Relaxed surfaces of PdGe7In16S32 (C2/m)

Miller indices refer to the conventional cell with roughly a = 13.0 Å, b = 15.3 Å, c = 13.6 Å, beta = 114.5°. A slab's termination, or an adsorbate's site, needn't be the most stable one. Unless it was free, the lattice is the bulk crystal's, which may come from another functional.

A (001) slab (7 Ge, 16 In, 1 Pd and 32 S atoms), relaxed in r2SCAN with the first 20 atoms held:
56
Lattice="10.1207 0 0 -1.7434 9.9694 0 0 0 26.8678" pbc="T T F"
S 6.069 4.29 11.558
S 3.18 6.718 11.558
S 5.683 0.744 11.848
S -0.246 5.726 11.848
S 6.823 8.12 11.765
S 9.226 1.642 11.923
S 2.708 3.223 11.893
S 0.029 9.371 11.923
Pd 0 0 13.434
Ge 7.366 2.315 13.434
Ge 4.189 4.985 13.434
Ge 1.012 7.654 13.434
S 8.349 0.599 14.944
S -0.848 8.327 14.944
S 8.623 4.243 15.019
S 5.669 6.746 14.975
S 2.695 9.225 15.019
S 1.554 1.849 15.103
S 5.197 3.252 15.31
S 2.308 5.68 15.31
Ge 4.292 8.294 7.547
Ge 0.205 3.155 7.627
S 7.522 0.006 8.687
S 4.509 2.512 8.722
S 1.607 4.853 8.694
S 5.249 6.489 8.677
S -1.285 7.436 8.74
S 2.341 8.898 9.019
S 1.084 1.417 9.087
S 8.486 3.733 9.128
In 6.659 2.153 9.911
In 0.915 7.013 9.925
In 3.935 4.668 9.965
In 8.026 9.486 9.979
In 7.602 6.04 10.512
In 3.381 1.086 10.592
In 4.609 8.531 10.68
In 0.446 3.493 10.861
In 7.931 6.476 16.007
In 3.769 1.438 16.188
In 4.996 8.884 16.276
In 0.775 3.929 16.356
In 0.352 0.483 16.889
In 7.462 2.957 16.943
In 4.442 5.302 16.902
In 1.718 7.816 16.957
S -0.109 6.236 17.739
S 6.037 1.072 17.849
S 7.293 8.552 17.781
S 9.663 2.534 18.128
S 3.869 7.457 18.145
S 3.128 3.481 18.191
S 6.77 5.117 18.174
S 0.855 9.963 18.181
Ge 8.172 6.814 19.24
Ge 4.085 1.676 19.321

A (001) slab (7 Ge, 16 In, 1 Pd and 32 S atoms), relaxed in r2SCAN with the first 28 atoms held:
56
Lattice="10.1207 0 0 -1.7434 9.9694 0 0 0 28.3883" pbc="T T F"
S 6.069 4.29 11.558
S 3.18 6.718 11.558
S 5.683 0.744 11.848
S -0.246 5.726 11.848
S 6.823 8.12 11.765
S 9.226 1.642 11.923
S 2.708 3.223 11.893
S 0.029 9.371 11.923
Pd 0 0 13.434
Ge 7.366 2.315 13.434
Ge 4.189 4.985 13.434
Ge 1.012 7.654 13.434
S 8.349 0.599 14.944
S -0.848 8.327 14.944
S 8.623 4.243 15.019
S 5.669 6.746 14.975
S 2.695 9.225 15.019
S 1.554 1.849 15.103
S 5.197 3.252 15.31
S 2.308 5.68 15.31
In 3.763 1.408 16.227
In 0.739 3.95 16.227
In 7.924 6.487 16.193
In 5.025 8.923 16.193
In 0.364 0.433 16.879
In 7.445 2.967 16.945
In 4.487 5.34 16.864
In 1.64 7.845 16.945
Ge 3.266 0.958 7.548
Ge 0.381 3.382 7.548
S 4.68 2.629 8.637
S 1.783 5.063 8.637
S 1.252 1.49 8.849
S 8.774 7.441 8.769
S 5.818 9.924 8.769
S 8.663 3.738 9.07
S 2.19 9.177 9.07
In 6.854 2.092 9.956
In 0.88 7.112 9.956
In 8.024 9.549 10.014
In 3.86 4.593 10.12
In 7.68 6.039 10.665
In 4.626 8.605 10.665
In 3.388 0.992 10.932
In 0.393 3.508 10.932
S 6.064 1.023 17.603
S -0.037 6.15 17.603
S 7.224 8.597 17.599
S 2.561 0.014 18.117
S -0.428 2.525 18.117
S 2.948 3.508 18.116
S 6.701 5.047 18.069
S 3.817 7.471 18.069
Ge 3.553 1.732 19.778
Ge 1.094 3.799 19.778
S 1.713 2.039 21.052

A (101) slab (21 Ge, 48 In, 3 Pd and 96 S atoms), relaxed in r2SCAN with the first 56 atoms held:
168
Lattice="15.4967 0 0 0 22.1213 0 0 0 24.0387" pbc="T T F"
S 1.887 3.745 10.857
S 13.61 3.745 10.857
S 3.876 9.747 10.933
S 7.748 9.709 10.906
S 11.62 9.747 10.933
S 0 14.692 10.944
S 3.712 14.698 10.926
S 11.785 14.698 10.926
S 1.958 20.861 10.891
S 5.861 20.857 10.868
S 9.635 20.857 10.868
S 13.539 20.861 10.891
S 0 9.687 11.076
S 6.006 3.949 11.16
S 9.49 3.949 11.16
S 7.748 14.896 11.226
In 1.975 1.302 11.423
In 13.521 1.302 11.423
In 5.855 1.366 11.42
In 9.642 1.366 11.42
In 7.748 12.292 11.422
In 0 12.218 11.492
In 3.957 12.267 11.537
In 11.54 12.267 11.537
Ge 0 5.366 12.019
Ge 4.15 5.366 12.019
Pd 7.748 5.366 12.019
Ge 11.347 5.366 12.019
Ge 1.964 16.427 12.019
Ge 5.974 16.427 12.019
Ge 9.523 16.427 12.019
Ge 13.532 16.427 12.019
In 0 20.636 12.547
In 3.957 20.587 12.501
In 11.54 20.587 12.501
In 1.975 9.43 12.616
In 5.855 9.367 12.619
In 9.642 9.367 12.619
In 13.521 9.43 12.616
In 7.748 20.562 12.617
S 7.748 17.958 12.812
S 6.006 6.783 12.878
S 9.49 6.783 12.878
S 0 1.046 12.963
S 3.876 0.986 13.106
S 7.748 1.024 13.133
S 11.62 0.986 13.106
S 1.958 11.992 13.148
S 13.539 11.992 13.148
S 0 18.161 13.094
S 3.712 18.156 13.113
S 11.785 18.156 13.113
S 1.887 6.987 13.181
S 13.61 6.987 13.181
S 5.861 11.997 13.171
S 9.635 11.997 13.171
S 5.74 4.233 7.228
S 9.756 4.233 7.228
S 1.86 4.538 7.265
S 13.636 4.538 7.265
S 5.834 8.95 7.261
S 9.663 8.95 7.261
S 7.748 15.219 7.312
S 3.807 15.275 7.269
S 11.69 15.275 7.269
S 0 15.442 7.34
S 4.043 19.93 7.315
S 11.454 19.93 7.315
S 7.748 19.935 7.441
S 1.779 9.226 7.464
S 13.718 9.226 7.464
S 0 20.111 7.541
In 5.848 6.638 7.96
In 9.648 6.638 7.96
Ge 7.748 10.106 8.125
In 7.748 17.592 8.093
In 3.87 17.651 8.068
In 11.626 17.651 8.068
In 1.905 6.876 8.255
In 13.592 6.876 8.255
Pd 0 10.586 8.32
In 0 17.761 8.311
Ge 5.793 21.232 8.262
Ge 9.704 21.232 8.262
Ge 3.662 10.456 8.435
Ge 11.835 10.456 8.435
Ge 1.808 21.551 8.438
Ge 13.689 21.551 8.438
In 3.765 3.839 8.841
In 7.748 3.799 8.83
In 11.732 3.839 8.841
In 0 3.801 8.945
In 1.889 14.67 8.948
In 5.734 14.749 8.888
In 9.762 14.749 8.888
In 13.608 14.67 8.948
S 0 1.146 9.102
S 1.699 12.084 9.192
S 13.798 12.084 9.192
S 3.948 1.424 9.539
S 7.748 1.416 9.532
S 11.549 1.424 9.539
S 7.748 6.331 9.476
S 3.948 6.431 9.601
S 11.549 6.431 9.601
S 5.823 12.377 9.576
S 9.673 12.377 9.576
S 5.809 17.316 9.607
S 9.688 17.316 9.607
S 2.004 17.511 9.697
S 13.493 17.511 9.697
S 0 6.572 9.779
S 0 4.16 14.26
S 2.004 15.343 14.342
S 13.493 15.343 14.342
S 3.948 4.302 14.437
S 11.549 4.302 14.437
S 5.809 15.538 14.432
S 9.688 15.538 14.432
S 3.948 9.309 14.5
S 7.748 9.317 14.507
S 11.549 9.309 14.5
S 5.823 20.476 14.463
S 9.673 20.476 14.463
S 7.748 4.401 14.563
S 1.699 20.77 14.847
S 13.798 20.77 14.847
S 0 9.586 14.937
In 0 6.932 15.094
In 1.889 18.184 15.091
In 13.608 18.184 15.091
In 3.765 6.894 15.197
In 7.748 6.934 15.209
In 11.732 6.894 15.197
In 5.734 18.105 15.15
In 9.762 18.105 15.15
Ge 3.662 0.277 15.603
Ge 11.835 0.277 15.603
Ge 1.808 11.303 15.601
Ge 13.689 11.303 15.601
Pd 0 0.146 15.718
In 0 15.092 15.728
In 1.905 3.856 15.783
In 13.592 3.856 15.783
Ge 5.793 11.622 15.777
Ge 9.704 11.622 15.777
Ge 7.748 0.627 15.913
In 7.748 15.262 15.946
In 3.87 15.203 15.971
In 11.626 15.203 15.971
In 5.848 4.094 16.079
In 9.648 4.094 16.079
S 0 12.743 16.498
S 1.779 1.507 16.574
S 13.718 1.507 16.574
S 7.748 12.919 16.598
S 4.043 12.924 16.724
S 11.454 12.924 16.724
S 0 17.412 16.699
S 7.748 17.635 16.727
S 5.834 1.782 16.778
S 9.663 1.782 16.778
S 1.86 6.194 16.773
S 13.636 6.194 16.773
S 5.74 6.5 16.81
S 9.756 6.5 16.81
S 3.807 17.579 16.77
S 11.69 17.579 16.77

A (111) slab (14 Ge, 32 In, 2 Pd and 64 S atoms), relaxed in r2SCAN with the first 46 atoms held:
112
Lattice="10.1207 0 0 -1.6084 18.7558 0 0 0 28.0393" pbc="T T F"
S 0.595 11.372 11.379
S 3.298 7.158 11.498
Ge 1.571 14.028 11.506
S 1.498 2.099 11.665
S 2.391 16.58 11.742
In 2.107 9.399 11.873
In 5.507 8.237 12.04
S 4.923 1.167 12.111
S 5.927 15.653 12.172
Ge 5.932 3.71 12.35
S 4.329 10.522 12.528
S 6.941 6.252 12.588
In 4.749 17.938 12.66
In 8.149 16.777 12.826
S 0.246 5.32 13.035
S 7.865 9.595 12.957
S 8.567 0.261 13.202
Ge 8.684 12.147 13.194
S -0.46 14.803 13.321
In 9.189 7.556 13.615
In 2.482 6.346 13.738
S 2.933 13.775 13.829
Ge 2.755 1.723 14.133
S 4.051 4.445 14.21
S 1.331 8.647 14.21
S 0.164 18.192 14.155
In 1.744 16.134 14.325
In 5.129 14.83 14.486
S 7.412 3.428 14.674
Ge 5.615 10.228 14.917
S 6.828 13.026 14.932
S 4.779 7.899 14.963
S 4.074 17.143 14.997
In 6.231 5.736 15.14
In 9.668 4.435 15.407
S 0.043 11.968 15.451
Pd 0 0 15.679
S 0.895 2.231 15.707
S 7.617 16.524 15.652
S 8.469 6.788 15.908
In -1.155 14.321 15.952
In 2.281 13.02 16.219
S 4.438 1.613 16.362
S 1.684 5.73 16.427
Ge 2.898 8.528 16.442
S 3.734 10.856 16.396
S 6.092 2.908 7.238
S 3.678 6.818 7.492
Ge 4.547 9.02 7.578
In 8.364 3.524 8.13
S -0.951 11.256 8.053
S 7.749 5.955 8.222
S -0.041 1.789 8.263
In 5.395 5.164 8.302
S 6.732 15.17 8.33
Ge 7.589 17.47 8.362
S 3.363 0.825 8.723
S 0.871 5.147 8.758
Pd 1.794 7.305 8.873
S 2.614 9.504 8.894
In 1.36 11.894 8.953
S 3.683 12.847 9.026
In 8.395 13.481 9.051
S 0.527 14.382 9.204
In 2.042 2.993 9.37
In 5.556 1.778 9.535
S 6.143 9.117 9.624
S 5.592 18.173 9.569
Ge 4.922 15.8 9.841
S 4.333 4.068 10.252
S 0.006 7.991 10.344
In 8.575 10.07 10.314
In 5.04 11.33 10.3
Ge 9.18 5.725 10.424
S -1.17 17.505 10.44
S 7.717 2.946 10.586
In 9.377 1.069 10.911
S 7.246 12.383 10.972
In 1.174 18.671 11.011
S 1.124 15.293 16.702
In 3.248 3.868 16.949
S 7.18 10.153 16.936
In 6.767 2.566 17.055
S 8.378 0.585 17.228
S 4.574 14.266 17.151
S 5.543 5.008 17.54
Ge 5.462 16.702 17.525
In 6.169 12.441 17.74
In -0.528 11.281 17.796
S -0.01 18.545 18.029
S 8.799 3.962 18.091
Ge -0.389 6.97 18.178
S 0.512 9.111 18.246
S 8.361 13.412 18.358
In 0.334 1.971 18.633
In 3.822 0.84 18.7
S 1.62 12.368 18.803
S 3.838 8.162 18.858
In 6.158 9.001 18.897
In 3.194 10.558 18.998
S 3.452 17.428 19.068
S 2.538 3.061 19.244
Ge 2.194 15.413 19.383
Ge 6.986 4.967 19.517
S 6.022 1.99 19.604
S 7.771 7.292 19.615
In 7.626 0.166 19.788
S 6.717 16.545 19.754
S 5.445 11.25 19.91
In -1.044 17.455 19.995
S 9.743 0.946 20.886
S 0.551 15.899 20.879
